Relaxed structures from a DFT study of Ga on Mo's site in free-standing monolayer 2H-MoS2

They can include metastable forms and reference structures, such as a clean host or a free molecule. Learned potentials proposed many of the starting structures, and made any amorphous part.

A slab (GaMo35S72, charge +2, net moment 1 μB), relaxed in r2SCAN+rVV10:
108
Lattice="19.0338 0 0 -9.5169 16.4837 0 0 0 19" pbc="T T F"
S 9.508 1.835 7.748
S 12.686 1.835 7.718
S 15.9 1.818 7.719
S 11.102 4.582 7.735
S 14.28 4.585 7.725
S -3.176 7.342 7.746
S 12.687 7.332 7.743
S 1.576 10.067 7.749
S 4.752 10.05 7.749
S 6.296 12.748 7.726
S 3.141 12.796 7.731
S 4.68 15.534 7.705
S 1.557 15.562 7.732
S 6.339 1.829 7.801
S -1.579 4.632 7.751
S 1.614 4.59 7.792
S 4.769 4.563 7.792
S 7.933 4.575 7.76
S 0.005 7.337 7.758
S 3.18 7.322 7.762
S 6.353 7.316 7.757
S 9.522 7.326 7.753
S -4.768 10.09 7.773
S -1.597 10.082 7.757
S 7.949 10.067 7.76
S 11.103 10.085 7.777
S -3.195 12.836 7.8
S -0.023 12.82 7.754
S 9.56 12.866 7.827
S 7.801 15.46 7.758
S -1.606 15.571 7.776
S 3.171 1.797 7.891
S 0.014 1.868 7.905
S -6.35 12.859 7.858
S -4.796 15.584 7.875
S -8.137 15.69 8.239
Mo 6.268 16.424 9.238
Mo 9.519 0.003 9.309
Mo 12.665 0.001 9.279
Mo 11.111 2.748 9.29
Mo 14.286 2.741 9.268
Mo -1.563 2.825 9.297
Mo 7.946 2.752 9.328
Mo 0.007 5.521 9.329
Mo 3.193 5.515 9.342
Mo 6.361 5.498 9.328
Mo 9.526 5.492 9.306
Mo 12.693 5.492 9.292
Mo 15.849 5.507 9.301
Mo -1.588 8.249 9.311
Mo 1.589 8.247 9.316
Mo 4.765 8.235 9.315
Mo 7.935 8.236 9.314
Mo 11.109 8.236 9.315
Mo 14.27 8.24 9.31
Mo -3.17 10.987 9.333
Mo -0.004 10.988 9.312
Mo 3.162 10.979 9.302
Mo 6.338 10.957 9.31
Mo 9.515 10.986 9.341
Mo -1.584 13.738 9.335
Mo 1.576 13.731 9.297
Mo 4.725 13.71 9.285
Mo 7.836 13.667 9.284
Mo 6.37 0.006 9.372
Mo 1.632 2.828 9.407
Mo 4.784 2.757 9.385
Mo 12.685 10.977 9.356
Mo -4.744 13.736 9.408
Mo 3.259 0.006 9.534
Mo -7.866 13.681 9.496
Ga -9.323 16.431 10.239
S 12.703 1.834 10.836
S 15.88 1.797 10.798
S 14.272 4.561 10.845
S 4.71 15.551 10.831
S 6.396 1.849 10.921
S 9.546 1.836 10.867
S -1.604 4.627 10.872
S 4.788 4.614 10.909
S 7.956 4.587 10.879
S 11.116 4.573 10.853
S 1.606 4.669 10.924
S -3.179 7.33 10.863
S 6.356 7.329 10.879
S 9.524 7.315 10.868
S 12.692 7.308 10.864
S -0.003 7.352 10.878
S 3.181 7.352 10.884
S -4.748 10.045 10.888
S 11.092 10.044 10.896
S -1.579 10.068 10.878
S 1.584 10.076 10.87
S 4.746 10.061 10.868
S 7.925 10.053 10.881
S -3.131 12.797 10.916
S 0.012 12.816 10.873
S 3.154 12.811 10.856
S 6.283 12.777 10.865
S 9.47 12.808 10.92
S 7.765 15.469 10.913
S -1.541 15.567 10.897
S 1.587 15.567 10.854
S 3.218 1.896 10.994
S 0.003 2.044 11.042
S -6.274 12.731 10.979
S -4.634 15.554 10.998
S -7.639 15.393 11.295

A slab (GaMo35S72, charge +2, net moment 1 μB), relaxed in r2SCAN+rVV10:
108
Lattice="19.0338 0 0 -9.5169 16.4837 0 0 0 19" pbc="T T F"
S 6.36 1.837 7.941
S 9.518 1.835 7.94
S 12.685 1.837 7.941
S -1.59 4.615 7.938
S 1.603 4.614 7.938
S 4.771 4.587 7.941
S 7.937 4.581 7.941
S 11.102 4.578 7.944
S 14.267 4.571 7.94
S -3.18 7.326 7.945
S -0.002 7.336 7.943
S 3.176 7.333 7.94
S 6.349 7.323 7.94
S 9.517 7.323 7.943
S 12.685 7.322 7.939
S -4.761 10.064 7.944
S -1.589 10.07 7.941
S 1.579 10.068 7.941
S 4.749 10.058 7.942
S 7.934 10.065 7.939
S 11.094 10.068 7.939
S -6.312 12.795 7.934
S -3.162 12.812 7.942
S -0.007 12.815 7.941
S 3.146 12.804 7.94
S 6.29 12.772 7.929
S -7.87 15.535 7.946
S 4.69 15.543 7.931
S 7.815 15.5 7.946
S -4.717 15.563 7.935
S -1.577 15.566 7.94
S 1.569 15.565 7.942
S 3.189 1.841 7.95
S 15.88 1.812 7.958
S 0.005 1.893 7.953
S 9.509 12.845 7.954
Mo 3.249 -0.001 9.5
Mo 6.366 0.002 9.501
Mo 9.514 0.003 9.501
Mo 12.666 0.004 9.501
Mo 11.101 2.745 9.501
Mo 14.274 2.743 9.502
Mo -1.585 2.826 9.506
Mo 1.624 2.812 9.504
Mo 4.778 2.757 9.501
Mo 7.939 2.752 9.501
Mo 0.003 5.509 9.502
Mo 3.186 5.51 9.502
Mo 6.354 5.498 9.501
Mo 9.518 5.494 9.501
Mo 12.688 5.496 9.501
Mo 15.849 5.491 9.502
Mo -1.591 8.244 9.501
Mo 1.586 8.242 9.501
Mo 4.761 8.236 9.501
Mo 7.929 8.24 9.5
Mo 11.105 8.239 9.5
Mo 14.266 8.235 9.501
Mo -3.171 10.982 9.501
Mo -0.006 10.985 9.501
Mo 3.161 10.978 9.501
Mo 6.338 10.966 9.5
Mo 9.513 10.988 9.499
Mo 12.681 10.978 9.5
Mo -7.86 13.695 9.498
Mo -4.743 13.73 9.5
Mo -1.585 13.734 9.501
Mo 1.572 13.73 9.501
Mo 4.727 13.717 9.5
Mo 7.833 13.668 9.499
Mo 6.238 16.432 9.5
Ga 9.509 16.477 9.497
S 15.878 1.81 11.047
S 9.509 12.845 11.043
S -7.873 15.539 11.05
S 3.19 1.839 11.053
S 6.36 1.836 11.061
S 9.518 1.835 11.062
S 12.685 1.837 11.063
S 0.004 1.898 11.057
S -1.591 4.619 11.068
S 1.604 4.616 11.068
S 4.772 4.587 11.061
S 7.938 4.581 11.061
S 11.102 4.579 11.059
S 14.267 4.572 11.063
S -3.18 7.327 11.058
S -0.002 7.338 11.06
S 3.177 7.333 11.062
S 6.349 7.324 11.062
S 9.517 7.324 11.058
S 12.684 7.322 11.063
S -4.761 10.065 11.057
S -1.59 10.07 11.061
S 1.579 10.068 11.061
S 4.749 10.058 11.059
S 7.935 10.065 11.061
S 11.093 10.068 11.061
S -6.313 12.796 11.065
S -3.163 12.812 11.059
S -0.007 12.815 11.061
S 3.146 12.804 11.061
S 6.291 12.773 11.07
S 4.692 15.543 11.071
S 7.818 15.501 11.05
S -4.718 15.562 11.065
S -1.577 15.566 11.062
S 1.569 15.565 11.06

A slab (GaMo35S72, net moment 3 μB), relaxed in r2SCAN+rVV10:
108
Lattice="19.0338 0 0 -9.5169 16.4837 0 0 0 19" pbc="T T F"
S 6.348 1.832 7.944
S 9.515 1.831 7.943
S 12.683 1.832 7.944
S -1.596 4.624 7.933
S 1.593 4.624 7.933
S 4.761 4.581 7.943
S 7.931 4.578 7.944
S 11.1 4.578 7.944
S 14.27 4.58 7.944
S -3.177 7.336 7.941
S -0.002 7.343 7.943
S 3.173 7.336 7.942
S 6.344 7.324 7.943
S 9.515 7.323 7.944
S 12.686 7.324 7.943
S -4.752 10.064 7.941
S -1.585 10.073 7.94
S 1.581 10.074 7.941
S 4.748 10.064 7.942
S 7.928 10.066 7.943
S 11.102 10.066 7.943
S -6.31 12.788 7.931
S -3.158 12.81 7.942
S -0.002 12.816 7.941
S 3.154 12.81 7.943
S 6.306 12.788 7.932
S 4.712 15.55 7.932
S -4.715 15.55 7.931
S -1.577 15.563 7.942
S 1.573 15.563 7.942
S 3.164 1.828 7.958
S 15.867 1.826 7.96
S -0.001 1.9 7.957
S 9.514 12.826 7.957
S -7.869 15.529 7.952
S 7.866 15.53 7.954
Mo 9.515 -0.001 9.5
Ga 19.03 -0.001 9.494
Mo 7.932 2.746 9.5
Mo 11.099 2.746 9.5
Mo 14.267 2.75 9.501
Mo -1.605 2.832 9.502
Mo 1.602 2.832 9.502
Mo 4.764 2.75 9.5
Mo -3.18 5.512 9.5
Mo -0.002 5.518 9.5
Mo 3.177 5.512 9.5
Mo 6.345 5.495 9.5
Mo 9.515 5.493 9.5
Mo 12.686 5.495 9.5
Mo -1.589 8.25 9.5
Mo 1.586 8.249 9.5
Mo 4.757 8.24 9.5
Mo 7.928 8.238 9.5
Mo 11.102 8.238 9.5
Mo 14.273 8.24 9.499
Mo -6.333 10.973 9.499
Mo -3.167 10.982 9.499
Mo -0.002 10.988 9.5
Mo 3.163 10.982 9.5
Mo 6.329 10.972 9.5
Mo 9.515 10.979 9.5
Mo -7.867 13.677 9.498
Mo -4.739 13.722 9.499
Mo -1.579 13.731 9.5
Mo 1.575 13.731 9.5
Mo 4.734 13.722 9.5
Mo 7.863 13.676 9.501
Mo -6.263 16.455 9.499
Mo -3.155 16.478 9.5
Mo 3.151 16.478 9.5
Mo 6.259 16.454 9.501
S 3.165 1.826 11.042
S 15.866 1.826 11.043
S -0.002 1.902 11.047
S 9.515 12.826 11.042
S -7.873 15.532 11.042
S 7.868 15.532 11.045
S 6.348 1.832 11.057
S 9.515 1.832 11.057
S 12.682 1.832 11.057
S -1.596 4.626 11.069
S 1.593 4.625 11.069
S 4.761 4.581 11.057
S 7.93 4.578 11.055
S 11.1 4.578 11.056
S 14.27 4.581 11.057
S -3.177 7.336 11.058
S -0.002 7.343 11.057
S 3.174 7.336 11.058
S 6.344 7.324 11.057
S 9.515 7.323 11.055
S 12.686 7.324 11.057
S -4.752 10.064 11.058
S -1.585 10.074 11.059
S 1.581 10.073 11.059
S 4.749 10.063 11.059
S 7.928 10.066 11.056
S 11.102 10.067 11.056
S -6.31 12.79 11.067
S -3.159 12.81 11.057
S -0.002 12.815 11.059
S 3.154 12.809 11.058
S 6.306 12.788 11.068
S -4.716 15.55 11.068
S 4.711 15.55 11.069
S -1.577 15.563 11.058
S 1.573 15.563 11.059

A slab (GaMo35S72, net moment 1 μB), relaxed in r2SCAN+rVV10:
108
Lattice="19.0338 0 0 -9.5169 16.4837 0 0 0 19" pbc="T T F"
S 6.351 1.832 7.943
S 9.518 1.832 7.943
S 12.684 1.832 7.944
S -1.593 4.623 7.933
S 1.595 4.625 7.932
S 4.763 4.582 7.943
S 7.933 4.579 7.944
S 11.103 4.579 7.945
S 14.272 4.582 7.944
S -3.174 7.336 7.941
S 0.001 7.343 7.942
S 3.176 7.336 7.941
S 6.347 7.324 7.943
S 9.518 7.324 7.944
S 12.688 7.324 7.943
S -4.749 10.064 7.941
S -1.581 10.074 7.94
S 1.585 10.074 7.941
S 4.751 10.064 7.942
S 7.93 10.067 7.944
S 11.105 10.067 7.944
S -6.306 12.788 7.932
S -3.154 12.81 7.942
S 0.002 12.816 7.941
S 3.158 12.811 7.943
S 6.309 12.789 7.933
S -4.711 15.55 7.931
S -1.573 15.564 7.942
S 1.576 15.564 7.942
S 4.715 15.551 7.934
S 3.168 1.827 7.958
S 15.867 1.828 7.959
S 0.002 1.899 7.957
S 9.518 12.826 7.958
S -7.862 15.528 7.951
S 7.87 15.532 7.955
Mo 9.518 -0.001 9.5
Mo 7.935 2.747 9.5
Mo 11.101 2.747 9.5
Mo -1.606 2.829 9.502
Mo 1.605 2.832 9.501
Mo 4.766 2.751 9.5
Mo 14.269 2.75 9.501
Mo -3.178 5.513 9.5
Mo 0.002 5.519 9.5
Mo 3.18 5.513 9.5
Mo 6.347 5.496 9.5
Mo 9.518 5.494 9.5
Mo 12.688 5.496 9.5
Mo -4.758 8.241 9.5
Mo -1.586 8.25 9.5
Mo 1.589 8.25 9.5
Mo 4.76 8.241 9.5
Mo 7.931 8.238 9.5
Mo 11.105 8.238 9.5
Mo -6.33 10.973 9.5
Mo -3.163 10.982 9.499
Mo 0.001 10.988 9.5
Mo 3.166 10.983 9.501
Mo 6.332 10.973 9.501
Mo 9.517 10.98 9.501
Mo -7.864 13.676 9.499
Mo -4.734 13.722 9.499
Mo -1.576 13.732 9.5
Mo 1.579 13.732 9.501
Mo 4.737 13.722 9.501
Mo 7.867 13.678 9.501
Ga -9.514 16.48 9.494
Mo -6.259 16.456 9.499
Mo -3.151 16.478 9.5
Mo 3.153 16.479 9.501
Mo 6.263 16.459 9.501
S 3.168 1.826 11.041
S 15.867 1.828 11.044
S 0.002 1.901 11.045
S 9.519 12.826 11.043
S -7.865 15.531 11.043
S 7.873 15.533 11.045
S 6.35 1.832 11.056
S 9.518 1.832 11.057
S 12.684 1.833 11.058
S -1.593 4.624 11.068
S 1.596 4.625 11.068
S 4.763 4.581 11.056
S 7.933 4.579 11.056
S 11.102 4.579 11.056
S 14.272 4.582 11.057
S -3.174 7.336 11.058
S 0.001 7.344 11.057
S 3.176 7.336 11.058
S 6.347 7.324 11.057
S 9.518 7.324 11.056
S 12.689 7.325 11.057
S -4.749 10.064 11.058
S -1.582 10.074 11.059
S 1.584 10.074 11.059
S 4.751 10.064 11.059
S 7.931 10.067 11.057
S 11.105 10.067 11.057
S -6.306 12.79 11.067
S -3.154 12.81 11.057
S 0.001 12.816 11.059
S 3.157 12.81 11.058
S 6.309 12.789 11.069
S -4.712 15.55 11.067
S -1.573 15.564 11.058
S 1.576 15.564 11.059
S 4.715 15.551 11.068

A slab (GaMo35S72, net moment 1 μB), relaxed in r2SCAN+rVV10:
108
Lattice="19.0338 0 0 -9.5169 16.4837 0 0 0 19" pbc="T T F"
S 6.35 1.831 7.943
S 9.518 1.831 7.942
S 12.685 1.831 7.943
S -1.593 4.623 7.934
S 1.594 4.625 7.932
S 4.763 4.58 7.943
S 7.933 4.578 7.943
S 11.103 4.578 7.944
S 14.272 4.581 7.943
S -3.174 7.335 7.942
S 0.001 7.343 7.943
S 3.176 7.335 7.941
S 6.347 7.324 7.942
S 9.518 7.323 7.944
S 12.689 7.324 7.943
S -4.749 10.063 7.942
S -1.582 10.073 7.941
S 1.584 10.073 7.94
S 4.751 10.063 7.941
S 7.93 10.067 7.943
S 11.105 10.066 7.944
S -6.306 12.787 7.934
S -3.155 12.809 7.943
S 0.001 12.816 7.941
S 3.157 12.81 7.942
S 6.309 12.788 7.931
S -4.712 15.548 7.932
S 4.715 15.55 7.932
S -1.574 15.563 7.942
S 1.576 15.563 7.941
S 3.167 1.826 7.958
S 15.867 1.828 7.957
S 0.001 1.902 7.957
S 9.519 12.824 7.958
S -7.863 15.526 7.954
S 7.869 15.529 7.955
Mo 9.518 -0.001 9.5
Mo 4.766 2.75 9.5
Mo 7.934 2.746 9.499
Mo 11.101 2.746 9.499
Mo 14.269 2.75 9.5
Mo -1.607 2.83 9.502
Mo 1.605 2.832 9.5
Mo -3.178 5.512 9.501
Mo 0.001 5.519 9.501
Mo 3.18 5.511 9.5
Mo 6.347 5.495 9.499
Mo 9.518 5.493 9.499
Mo 12.688 5.495 9.5
Mo -4.758 8.24 9.501
Mo -1.586 8.249 9.5
Mo 1.589 8.249 9.5
Mo 4.76 8.24 9.5
Mo 7.93 8.238 9.5
Mo 11.105 8.238 9.5
Mo -6.33 10.972 9.501
Mo -3.163 10.981 9.5
Mo 0.001 10.987 9.5
Mo 3.166 10.982 9.5
Mo 6.332 10.973 9.5
Mo 9.517 10.979 9.5
Mo -7.864 13.674 9.5
Mo -4.734 13.721 9.501
Mo -1.576 13.731 9.5
Mo 1.579 13.731 9.5
Mo 4.738 13.722 9.5
Mo 7.866 13.676 9.499
Ga -9.509 16.482 9.495
Mo -6.259 16.455 9.499
Mo -3.152 16.478 9.5
Mo 3.154 16.478 9.5
Mo 6.263 16.458 9.498
S 3.168 1.825 11.041
S 15.865 1.827 11.043
S 0.002 1.9 11.044
S 9.518 12.825 11.041
S -7.866 15.53 11.044
S 7.874 15.532 11.041
S 6.35 1.832 11.056
S 9.518 1.832 11.056
S 12.685 1.832 11.056
S -1.593 4.624 11.069
S 1.595 4.625 11.069
S 4.764 4.58 11.056
S 7.933 4.578 11.055
S 11.102 4.578 11.055
S 14.272 4.581 11.057
S -3.174 7.336 11.059
S 0.001 7.344 11.058
S 3.177 7.336 11.058
S 6.347 7.323 11.057
S 9.517 7.322 11.055
S 12.689 7.323 11.057
S -4.749 10.063 11.059
S -1.581 10.073 11.059
S 1.585 10.073 11.059
S 4.751 10.064 11.058
S 7.931 10.066 11.057
S 11.104 10.066 11.057
S -6.306 12.788 11.069
S -3.154 12.809 11.058
S 0.002 12.815 11.059
S 3.158 12.81 11.057
S 6.309 12.789 11.068
S -4.713 15.549 11.068
S -1.574 15.563 11.058
S 1.576 15.563 11.059
S 4.717 15.55 11.067

A slab (GaMo35S72, charge +1, net moment 2 μB), relaxed in r2SCAN+rVV10:
108
Lattice="19.0338 0 0 -9.5169 16.4837 0 0 0 19" pbc="T T F"
S 12.69 1.825 7.722
S 15.908 1.804 7.714
S 11.104 4.577 7.74
S 14.28 4.579 7.722
S -1.583 4.658 7.724
S -3.179 7.351 7.741
S 0.005 7.355 7.747
S 3.149 12.8 7.746
S 4.69 15.524 7.723
S 1.56 15.56 7.742
S 6.336 1.826 7.797
S 9.51 1.83 7.75
S 0.029 1.954 7.819
S 1.622 4.624 7.764
S 4.77 4.567 7.785
S 7.933 4.573 7.763
S 3.183 7.335 7.759
S 6.354 7.319 7.765
S 9.522 7.325 7.762
S 12.686 7.331 7.75
S -4.772 10.092 7.777
S -1.6 10.09 7.757
S 1.578 10.077 7.751
S 4.755 10.057 7.759
S 7.946 10.067 7.784
S 11.103 10.081 7.796
S -3.203 12.837 7.803
S -0.023 12.823 7.757
S 6.322 12.765 7.763
S 7.836 15.478 7.816
S -1.611 15.569 7.777
S 3.171 1.792 7.869
S 9.55 12.839 7.868
S -6.375 12.86 7.867
S -4.809 15.573 7.868
S -8.182 15.711 8.231
Mo 9.515 0.001 9.311
Mo 7.944 2.747 9.326
Mo 11.114 2.742 9.292
Mo 14.294 2.735 9.263
Mo -1.551 2.841 9.253
Mo -3.181 5.512 9.29
Mo 0.008 5.534 9.308
Mo 3.193 5.524 9.332
Mo 6.357 5.495 9.327
Mo 9.527 5.488 9.31
Mo 12.698 5.486 9.292
Mo 4.762 8.238 9.32
Mo 7.936 8.229 9.327
Mo 11.109 8.229 9.326
Mo 14.273 8.241 9.311
Mo -1.589 8.255 9.305
Mo 1.588 8.254 9.312
Mo -3.175 10.988 9.335
Mo -0.006 10.992 9.313
Mo 3.162 10.979 9.311
Mo 6.328 10.955 9.331
Mo -1.588 13.737 9.335
Mo 1.572 13.731 9.305
Mo 4.727 13.708 9.307
Mo 6.28 16.404 9.252
Mo 3.152 16.481 9.29
Mo 6.357 0.002 9.366
Mo 4.777 2.757 9.371
Mo 1.63 2.851 9.361
Mo 9.517 10.967 9.37
Mo 12.692 10.976 9.366
Mo 7.862 13.645 9.359
Mo -4.755 13.733 9.408
Mo 3.241 0 9.516
Mo 11.137 13.675 9.516
Ga -9.358 16.393 10.175
S 12.713 1.834 10.837
S 15.91 1.801 10.779
S -1.596 4.626 10.849
S 14.284 4.555 10.837
S 4.712 15.551 10.848
S 6.382 1.847 10.912
S 9.543 1.833 10.867
S 4.78 4.608 10.9
S 7.952 4.58 10.877
S 11.12 4.568 10.853
S 1.6 4.67 10.901
S -3.174 7.328 10.858
S 6.35 7.322 10.882
S 9.525 7.306 10.877
S 12.699 7.301 10.866
S -0.004 7.353 10.868
S 3.176 7.352 10.881
S -4.743 10.043 10.894
S 7.915 10.039 10.899
S 11.107 10.032 10.911
S -1.581 10.07 10.876
S 1.578 10.077 10.871
S 4.737 10.056 10.881
S -3.138 12.8 10.915
S 0.005 12.816 10.876
S 3.147 12.809 10.867
S 6.272 12.762 10.9
S -1.554 15.568 10.894
S 1.582 15.567 10.859
S 3.195 1.895 10.964
S 0.007 2.028 10.963
S -6.283 12.735 10.989
S 9.472 12.768 10.963
S 7.764 15.462 10.961
S -4.655 15.556 10.99
S -7.667 15.414 11.286

A slab (GaMo35S72, charge +1, net moment 2 μB), relaxed in r2SCAN+rVV10:
108
Lattice="19.0338 0 0 -9.5169 16.4837 0 0 0 19" pbc="T T F"
S 6.358 1.836 7.941
S 9.517 1.836 7.942
S 12.675 1.836 7.943
S -1.595 4.603 7.938
S 1.593 4.604 7.936
S 4.767 4.585 7.941
S 7.934 4.584 7.941
S 11.099 4.584 7.943
S 14.266 4.584 7.943
S -3.177 7.329 7.942
S -0.001 7.331 7.943
S 3.175 7.33 7.941
S 6.348 7.328 7.939
S 9.517 7.33 7.943
S 12.685 7.328 7.94
S -4.754 10.064 7.943
S -1.583 10.068 7.94
S 1.582 10.068 7.94
S 4.753 10.065 7.943
S 7.936 10.077 7.939
S 11.096 10.077 7.94
S -6.295 12.789 7.93
S -3.152 12.809 7.94
S 0 12.814 7.941
S 3.151 12.809 7.941
S 6.294 12.79 7.931
S -4.7 15.556 7.93
S -1.57 15.565 7.939
S 1.57 15.565 7.94
S 4.699 15.557 7.933
S 3.182 1.833 7.953
S 15.85 1.834 7.955
S -0.001 1.858 7.955
S 9.516 12.863 7.961
S -7.838 15.523 7.95
S 7.837 15.524 7.953
Mo 6.374 -0.001 9.499
Mo 9.516 0.001 9.5
Mo 12.659 -0.001 9.502
Mo -1.613 2.803 9.503
Mo 1.611 2.804 9.502
Mo 4.774 2.754 9.499
Mo 7.936 2.753 9.499
Mo 11.097 2.753 9.501
Mo 14.258 2.753 9.502
Mo 0 5.503 9.501
Mo 3.179 5.504 9.499
Mo 6.35 5.501 9.498
Mo 9.516 5.5 9.499
Mo 12.683 5.501 9.5
Mo 15.854 5.503 9.501
Mo -1.588 8.243 9.5
Mo 1.587 8.243 9.499
Mo 4.761 8.238 9.498
Mo 7.929 8.248 9.498
Mo 11.104 8.248 9.499
Mo 14.271 8.238 9.5
Mo -3.164 10.981 9.499
Mo -0.001 10.984 9.5
Mo 3.163 10.981 9.5
Mo 6.341 10.979 9.499
Mo 9.516 10.999 9.499
Mo 12.692 10.979 9.499
Mo -7.834 13.695 9.498
Mo -4.73 13.725 9.499
Mo -1.577 13.733 9.5
Mo 1.576 13.732 9.501
Mo 4.729 13.725 9.501
Mo 7.832 13.696 9.499
Mo -6.244 16.469 9.499
Mo 6.244 16.47 9.502
Ga 9.518 16.471 9.505
S 3.183 1.833 11.047
S 15.85 1.834 11.05
S 9.517 12.863 11.037
S -7.836 15.524 11.05
S 7.839 15.524 11.05
S 6.358 1.836 11.057
S 9.516 1.836 11.058
S 12.674 1.836 11.06
S 0 1.864 11.053
S -1.595 4.606 11.065
S 1.594 4.606 11.065
S 4.768 4.585 11.056
S 7.934 4.585 11.056
S 11.098 4.585 11.058
S 14.265 4.585 11.059
S -3.177 7.33 11.058
S 0 7.332 11.056
S 3.176 7.33 11.057
S 6.348 7.328 11.057
S 9.516 7.331 11.054
S 12.684 7.329 11.059
S -4.754 10.065 11.056
S -1.584 10.068 11.059
S 1.582 10.068 11.059
S 4.753 10.064 11.055
S 7.937 10.077 11.058
S 11.095 10.077 11.058
S -6.296 12.79 11.068
S -3.152 12.809 11.058
S -0.001 12.814 11.059
S 3.151 12.808 11.059
S 6.295 12.789 11.069
S -4.699 15.556 11.069
S -1.571 15.564 11.061
S 1.569 15.564 11.062
S 4.699 15.556 11.07

A slab (GaMo35S72, charge +1), relaxed in r2SCAN+rVV10:
108
Lattice="19.0338 0 0 -9.5169 16.4837 0 0 0 19" pbc="T T F"
S 7.726 15.449 7.733
S 12.687 1.846 7.835
S 15.911 1.844 7.846
S 14.284 4.586 7.849
S 9.521 7.323 7.85
S 12.693 7.328 7.849
S 4.741 10.042 7.842
S 7.942 10.064 7.835
S 11.114 10.077 7.848
S 6.269 12.741 7.782
S 3.126 12.794 7.824
S 9.553 12.857 7.846
S 4.653 15.542 7.783
S 1.551 15.568 7.842
S 6.333 1.837 7.914
S 9.506 1.838 7.862
S -1.563 4.605 7.905
S 4.758 4.566 7.914
S 7.928 4.577 7.871
S 11.103 4.583 7.85
S -3.165 7.329 7.866
S 0.008 7.318 7.888
S 3.17 7.306 7.881
S 6.344 7.313 7.862
S -4.751 10.077 7.866
S -1.588 10.072 7.866
S 1.573 10.057 7.859
S -6.308 12.826 7.903
S -3.174 12.831 7.888
S -0.02 12.817 7.859
S -1.604 15.575 7.881
S 3.161 1.825 7.998
S 1.599 4.54 7.959
S -4.785 15.598 7.958
S -0.021 1.737 8.163
S -8.02 15.595 8.161
Mo 7.836 13.687 9.294
Mo 6.256 16.428 9.295
Mo 9.516 0.004 9.42
Mo 12.665 0.003 9.385
Mo 11.107 2.749 9.405
Mo 14.282 2.747 9.393
Mo 7.943 2.755 9.44
Mo 6.358 5.501 9.44
Mo 9.523 5.498 9.413
Mo 12.693 5.496 9.406
Mo 15.851 5.504 9.429
Mo -1.584 8.248 9.43
Mo 1.59 8.245 9.435
Mo 4.762 8.238 9.42
Mo 7.935 8.244 9.404
Mo 11.106 8.244 9.406
Mo 14.274 8.24 9.415
Mo -3.166 10.987 9.43
Mo -0.002 10.988 9.419
Mo 3.163 10.98 9.4
Mo 6.335 10.966 9.384
Mo 9.52 10.994 9.392
Mo 12.693 10.975 9.429
Mo -1.581 13.738 9.435
Mo 1.574 13.732 9.4
Mo 4.721 13.714 9.357
Mo 6.367 0.005 9.472
Mo -1.573 2.836 9.494
Mo 4.78 2.76 9.503
Mo 0.007 5.517 9.478
Mo 3.188 5.51 9.472
Mo -7.845 13.702 9.492
Mo -4.735 13.73 9.477
Mo 3.231 0.035 9.591
Mo 1.644 2.779 9.592
Ga 0.248 0.142 10.122
S 15.86 1.769 10.925
S 7.935 10.081 10.95
S 3.166 12.817 10.946
S 6.313 12.81 10.913
S 9.463 12.852 10.923
S 4.735 15.545 10.913
S 7.849 15.519 10.874
S 6.394 1.842 11.028
S 9.54 1.836 10.979
S 12.698 1.831 10.95
S 4.793 4.616 11.029
S 7.955 4.592 10.988
S 11.11 4.58 10.964
S 14.264 4.566 10.969
S -1.617 4.658 11.029
S -3.184 7.339 10.98
S 6.361 7.343 10.979
S 9.522 7.331 10.963
S 12.685 7.324 10.966
S 0.001 7.363 11.007
S 3.187 7.357 11.002
S -4.753 10.056 10.98
S -1.581 10.076 10.985
S 1.591 10.084 10.977
S 4.758 10.076 10.96
S 11.086 10.07 10.968
S -6.29 12.754 11.029
S -3.139 12.802 11.006
S 0.012 12.819 10.977
S -1.552 15.564 11.002
S 1.589 15.566 10.96
S 3.246 1.874 11.127
S 1.616 4.659 11.067
S -4.673 15.553 11.067
S -0.031 2.09 11.267
S -7.721 15.411 11.265
